K3RbLi4Te4 (I4mm)

K3RbLi4Te4 was modelled from RbLiTe (P4/nmm; itself a constructed crystal) by replacing 75% of the Rb by K in an ordered pattern.

Method
Structure relaxed by HSE06 in our DFT code. Also run on that structure: AK13 (VASP). Relaxed separately: the machine-learned potential PET-OMat-S and PBEsol (our DFT code).

Computing times, on virtual CPUs of a shared AMD EPYC server
Method | k-points | One run
HSE06 (our DFT code) | 4×4×4 | 77 s on 4 CPUs
PBEsol (our DFT code) | 4×4×4 | 33 s on 1 CPU
r2SCAN (our DFT code) | 4×4×4 | 62 s on 1 CPU
AK13 (VASP) | 4×4×4 | not given
PET-OMat-S | n/a | under 1 s on 1 CPU
One run is the wall time to compute the 12-atom cell from scratch, at fixed geometry with those k-points, plus any analysis of its bands, orbitals and charges, which differs between methods.

Spin-orbit coupling is left out of the properties listed below, though the crystal holds Te. AK13 is Armiento and Kümmel's GGA for exchange, whose potential mimics the derivative discontinuity, with no correlation.

Structure
Tetragonal, I4mm (No. 107), with a = 6.870 Å, c = 15.577 Å
Li 8c (0.249, 0.249, 0.2503)
K 4b (0, 1/2, 0.4160), 2a (0, 0, 0.5858)
Rb 2a (0, 0, 0.0784)
Te 4b (0, 1/2, 0.1534), 2a (0, 0, 0.3507), 2a (0, 0, 0.8448)

Properties
Property | HSE06 | PET-OMat-S | PBEsol | AK13
Band gap (eV) | 3.22 | n/a | 2.42 | 5.12
Formation energy (eV/atom) | −1.202 | −1.085 | −1.071 | n/a
Volume per atom (Å³) | 30.63 | 31.10 | 29.66 | n/a
Mean static permittivity | n/a | n/a | 8.6 | n/a
Bulk modulus (GPa) | 20 | 19 | 21 | n/a
Harmonic-mean electron mass (m_e) | 0.253 | n/a | 0.237 | n/a
Long-wavelength refractive index | n/a | n/a | 2.14 | n/a
Shear modulus (GPa) | 12 | 12 | 12 | n/a
Debye temperature from elasticity (K) | 201 | 199 | 200 | n/a

In HSE06 the gap is direct in this ordered cell.

Stability
At 0 K, PBEsol finds no imaginary vibration at the zone centre.